Relaxed structures: Pnma NaMgF3(001) on P31c Si3N4(10-10)

1 cell of NaMgF3(001) on 1 of Si3N4(10-10), with [100] along [0001]; the film is strained by +3.1% and +2.5% in the plane and −2.3% along its normal. The learned potential PET-MAD placed the film on the substrate, for up to three pairs of terminations. DFT then relaxed up to 6 Å on each side of the interface, with the rest of the substrate held and the rest of the film rigid, and the same atoms of each slab alone.

The interface (42 F, 14 Mg, 48 N, 14 Na and 36 Si atoms), relaxed in r2SCAN+rVV10:
154
Lattice="5.6136 0 0 0 7.7442 0 0 0 51.84" pbc="T T F"
N 0.843 6.242 6.806
N 1.518 1.291 6.989
N 2.784 3.973 7.387
Si 0.678 0.008 7.497
Si 1.839 5.329 7.689
Si 1.753 2.566 7.998
Si 4.159 3.574 8.656
N 0.137 2.799 8.893
N 5.445 0 9.039
N 3.015 2.407 9.196
N 1.544 5.553 9.362
N 4.273 5.07 9.561
Si 5.596 6.179 9.816
Si 5.58 1.431 10.084
Si 2.796 5.232 10.479
Si 2.785 2.238 10.846
N 1.443 1.181 11.058
N 4.348 1.651 11.345
N 2.494 3.848 11.45
N 0.181 6.541 11.504
N 2.994 6.516 11.598
Si 1.587 7.454 11.96
Si 4.447 6.429 12.546
Si 4.447 1.629 13.089
Si 2.806 4.094 13.117
N 4.337 4.9 13.362
N 3.025 2.452 13.646
N 1.644 0 13.667
N 4.45 0 13.667
N 0.218 2.452 13.688
N 1.53 4.9 13.972
Si 1.64 1.629 14.245
Si 5.612 4.094 14.216
Si 1.64 6.429 14.788
Si 4.447 7.431 15.367
N 0.218 6.5 15.78
N 3.025 6.536 15.801
N 5.298 3.872 15.902
N 1.53 1.687 15.978
N 4.337 1.158 16.283
Si 5.612 2.301 16.553
Si 5.612 5.221 16.938
Si 2.806 1.349 17.103
Si 2.806 6.173 17.487
N 1.53 5.03 17.758
N 2.491 0 18.138
N 4.337 5.559 18.063
N 0.218 2.664 18.24
N 3.025 2.628 18.261
Si 1.64 3.558 18.674
Si 4.447 2.557 19.252
Si 2.806 0.222 19.824
Si 4.447 5.501 19.796
N 4.337 1.028 20.069
N 1.644 3.872 20.374
N 4.45 3.872 20.374
N 0.218 6.324 20.395
N 3.025 6.324 20.353
N 1.53 1.028 20.679
Si 5.612 0.222 20.923
Si 1.64 5.501 20.952
Si 1.645 2.557 21.496
Si 4.444 3.556 22.073
N 0.223 2.634 22.485
N 3.027 2.652 22.514
N 5.299 0.007 22.617
N 1.521 5.562 22.677
N 4.327 5.034 22.975
Si 5.601 6.169 23.257
Si 5.61 1.366 23.647
Si 2.803 5.244 23.798
Si 2.808 2.325 24.214
N 1.52 1.175 24.492
N 4.372 1.762 24.783
N 2.477 3.902 24.83
N 0.215 6.495 24.948
N 3.032 6.549 24.917
Si 1.624 7.406 25.29
Si 4.425 6.429 25.995
Si 4.288 1.566 26.514
Si 2.94 3.988 26.482
N 4.219 5.003 26.897
N 4.456 0 27.046
N 3.007 2.439 27.043
F 1.6 7.575 26.952
F 1.621 4.685 27.307
F 0.014 2.25 27.502
Mg 5.548 4.31 28.299
Mg 0.151 0.19 28.537
Na 2.919 6.373 28.49
F 0.287 6.099 29.119
Na 2.785 2.235 29.177
F 4.278 3.794 29.74
F 1.525 0.619 29.911
F 4.378 0.735 29.853
F 1.391 3.764 30.022
F 2.862 6.11 30.741
Na 5.554 2.34 31.1
Mg 3.045 0.265 31.244
Mg 2.987 4.195 31.187
Na 0.465 6.028 31.307
F 3.081 2.226 31.665
F 4.617 4.518 32.292
F 4.625 7.587 32.326
F 1.8 4.541 32.745
F 1.808 7.656 32.743
F 0.354 2.211 33.362
Na 3.307 6.084 33.74
Mg 0.177 0.275 33.835
Mg 0.176 4.147 33.835
Na 2.658 2.212 33.929
F 5.612 6.083 34.307
F 4.125 0.658 34.844
F 4.124 3.764 34.845
F 1.319 0.658 35.398
F 1.318 3.765 35.4
F 2.805 6.083 35.938
Na 5.465 2.211 36.315
Mg 2.985 0.275 36.409
Mg 2.983 4.147 36.41
Na 0.501 6.084 36.504
F 3.162 2.211 36.882
F 4.649 4.53 37.419
F 4.649 7.636 37.421
F 1.842 4.528 37.975
F 1.842 7.638 37.973
F 0.354 2.211 38.512
Na 3.307 6.084 38.89
Mg 0.177 0.275 38.985
Mg 0.176 4.147 38.984
Na 2.658 2.212 39.078
F 5.612 6.083 39.456
F 4.125 0.658 39.994
F 4.124 3.764 39.995
F 1.341 0.647 40.568
F 1.34 3.777 40.569
F 2.814 6.085 41.15
Na 5.493 2.211 41.473
Mg 3.009 0.277 41.603
Mg 3.009 4.147 41.603
Na 0.539 6.083 41.628
F 3.208 2.212 42.07
F 4.775 4.454 42.45
F 4.775 7.715 42.45
F 1.921 4.436 43.258
F 1.92 7.735 43.258
F 0.516 2.214 44.014
Mg 0.126 0.243 44.081
Mg 0.126 4.183 44.08
Na 2.994 2.214 44.335
Na 3.26 6.086 44.471
F 0.263 6.085 44.554
F 4.129 0.423 45.063
F 4.129 4.003 45.065

The strained slab of Pnma NaMgF3(001) alone (42 F, 14 Mg and 14 Na atoms), relaxed in r2SCAN+rVV10:
70
Lattice="5.6136 0 0 0 7.7442 0 0 0 30.72" pbc="T T F"
F 1.847 0.176 6.714
F 1.849 4.251 6.713
F 5.567 2.213 7.161
Na 2.85 2.213 7.266
Na 2.952 6.087 7.421
Mg 0.215 0.324 7.66
Mg 0.216 4.102 7.659
F 5.462 6.085 7.706
F 4.042 0.537 8.529
F 4.045 3.887 8.531
F 1.157 0.594 9.311
F 1.159 3.831 9.308
F 2.705 6.084 9.692
Na 5.388 2.215 10.136
Mg 2.921 0.271 10.164
Mg 2.921 4.152 10.163
Na 0.429 6.082 10.284
F 3.125 2.212 10.609
F 4.593 4.524 11.197
F 4.592 7.64 11.197
F 1.819 4.524 11.785
F 1.82 7.641 11.786
F 0.312 2.21 12.309
Na 3.266 6.083 12.687
Mg 0.136 0.274 12.781
Mg 0.134 4.146 12.781
Na 2.616 2.211 12.875
F 5.57 6.082 13.253
F 4.083 0.657 13.791
F 4.082 3.763 13.791
F 1.277 0.657 14.345
F 1.276 3.764 14.347
F 2.763 6.082 14.884
Na 5.423 2.211 15.261
Mg 2.943 0.274 15.355
Mg 2.941 4.146 15.357
Na 0.459 6.083 15.45
F 3.12 2.21 15.828
F 4.607 4.53 16.366
F 4.607 7.635 16.367
F 1.801 4.527 16.922
F 1.8 7.638 16.919
F 0.312 2.21 17.458
Na 3.266 6.083 17.836
Mg 0.136 0.274 17.931
Mg 0.134 4.146 17.931
Na 2.616 2.211 18.025
F 5.57 6.082 18.403
F 4.083 0.657 18.94
F 4.082 3.763 18.941
F 1.299 0.646 19.514
F 1.299 3.776 19.516
F 2.772 6.084 20.096
Na 5.451 2.21 20.419
Mg 2.967 0.276 20.549
Mg 2.967 4.146 20.549
Na 0.498 6.082 20.575
F 3.166 2.211 21.016
F 4.733 4.453 21.396
F 4.734 7.714 21.397
F 1.88 4.435 22.205
F 1.878 7.734 22.204
Mg 0.084 0.242 23.027
F 0.474 2.213 22.96
Mg 0.084 4.182 23.026
Na 2.952 2.213 23.282
Na 3.218 6.085 23.418
F 0.221 6.084 23.5
F 4.087 0.422 24.009
F 4.087 4.002 24.011

The interface (42 F, 14 Mg, 48 N, 14 Na and 36 Si atoms), relaxed in r2SCAN+rVV10:
154
Lattice="5.6136 0 0 0 7.7442 0 0 0 51.2" pbc="T T F"
Si 5.57 0.753 6.883
N 1.598 1.053 7.025
N 2.188 3.832 7.16
N 4.275 1.631 7.355
N 0.08 6.882 7.375
Si 2.639 2.337 7.507
N 2.951 6.314 7.732
Si 1.681 7.311 7.985
Si 2.659 4.718 8.475
Si 4.455 6.425 8.494
Si 4.406 1.581 9.173
N 4.346 4.861 9.171
N 2.893 2.305 9.324
N 0.167 2.429 9.662
N 1.585 7.73 9.655
N 4.462 7.704 9.669
N 1.467 4.974 9.788
Si 5.582 4.106 10.1
Si 1.6 1.611 10.186
Si 1.617 6.413 10.739
Si 4.442 7.4 11.341
N 3.018 6.502 11.737
N 5.298 3.872 11.832
N 0.223 6.506 11.76
N 1.53 1.687 11.908
N 4.337 1.158 12.213
Si 5.612 2.301 12.483
Si 5.612 5.221 12.867
Si 2.806 1.349 13.033
Si 2.806 6.173 13.417
N 1.53 5.03 13.687
N 4.337 5.559 13.992
N 2.491 0 14.068
N 3.025 2.628 14.19
N 0.218 2.664 14.169
Si 1.64 3.558 14.604
Si 4.447 2.557 15.182
Si 4.447 5.501 15.725
Si 2.806 0.222 15.754
N 4.337 1.028 15.998
N 1.644 3.872 16.303
N 4.45 3.872 16.303
N 0.218 6.324 16.324
N 3.025 6.324 16.282
N 1.53 1.028 16.608
Si 5.612 0.222 16.853
Si 1.64 5.501 16.881
Si 1.64 2.557 17.425
Si 4.447 3.558 18.003
N 0.218 2.628 18.416
N 3.025 2.664 18.437
N 5.298 0 18.539
N 1.53 5.559 18.614
N 4.337 5.03 18.919
Si 5.612 6.173 19.19
Si 5.612 1.349 19.574
Si 2.806 5.221 19.739
Si 2.806 2.301 20.123
N 1.53 1.158 20.394
N 4.357 1.717 20.705
N 2.519 3.884 20.81
N 0.211 6.5 20.872
N 3.036 6.501 20.865
Si 1.637 7.401 21.266
Si 4.433 6.414 21.891
Si 4.408 1.633 22.431
Si 2.789 4.119 22.533
N 4.283 4.984 22.886
N 1.637 7.727 22.926
N 4.4 0.002 22.958
N 2.979 2.447 22.959
N 0.076 2.357 23.311
N 1.548 4.886 23.449
Si 1.61 1.597 23.461
Si 1.649 6.468 24.112
Si 5.515 4.704 24.168
Si 4.462 7.316 24.63
N 0.143 6.317 24.902
Si 5.49 2.281 25.109
N 1.489 1.605 25.216
N 2.873 6.904 25.227
N 4.426 1.035 25.616
N 5.194 3.818 25.583
Si 2.752 0.762 25.863
F 2.654 3.957 26.926
F 2.583 0.752 27.472
Na 1.801 5.887 27.529
Mg 4.394 4.272 27.602
F 4.29 6.273 27.631
Na 1.361 2.661 27.965
Mg 4.564 0.345 28.173
F 4.77 2.276 28.216
F 0.49 4.562 28.821
F 0.67 7.696 28.878
F 3.361 4.477 29.431
F 3.522 0.11 29.748
F 1.834 2.305 30.072
Na 4.781 5.999 30.385
Mg 1.712 0.361 30.543
Mg 1.694 4.267 30.471
Na 4.169 2.391 30.564
F 1.515 6.173 30.955
F 0.031 0.793 31.517
F 0.011 3.921 31.492
F 2.832 3.898 32.06
F 2.78 0.763 32.158
F 4.32 6.202 32.622
Na 1.366 2.331 33
Mg 4.498 0.394 33.095
Mg 4.496 4.266 33.095
Na 2.015 6.202 33.189
F 4.675 2.33 33.567
F 0.549 0.011 34.105
F 0.549 4.649 34.104
F 3.356 0.011 34.66
F 3.355 4.649 34.659
F 1.869 2.33 35.198
Na 4.822 6.202 35.575
Mg 1.69 0.394 35.671
Mg 1.689 4.266 35.669
Na 4.173 2.33 35.764
F 1.512 6.202 36.142
F 0.025 0.777 36.679
F 0.025 3.883 36.681
F 2.831 0.775 37.235
F 2.832 3.885 37.233
F 4.32 6.202 37.772
Mg 4.498 0.394 38.245
Na 1.366 2.331 38.15
Mg 4.496 4.266 38.245
Na 2.015 6.202 38.339
F 4.675 2.33 38.717
F 0.549 0.011 39.255
F 0.549 4.649 39.254
F 3.333 0.023 39.83
F 3.332 4.638 39.828
F 1.859 2.332 40.41
Na 4.794 6.202 40.733
Mg 1.665 0.394 40.863
Na 4.134 2.33 40.888
Mg 1.664 4.268 40.863
F 1.466 6.203 41.33
F 5.513 0.701 41.71
F 5.512 3.962 41.71
F 2.752 0.682 42.519
F 2.754 3.982 42.518
Mg 4.548 0.43 43.34
Mg 4.548 4.234 43.341
F 4.157 6.205 43.274
Na 1.68 6.205 43.595
Na 1.413 2.333 43.732
F 4.411 2.332 43.814
F 0.545 0.249 44.325
F 0.544 4.414 44.323
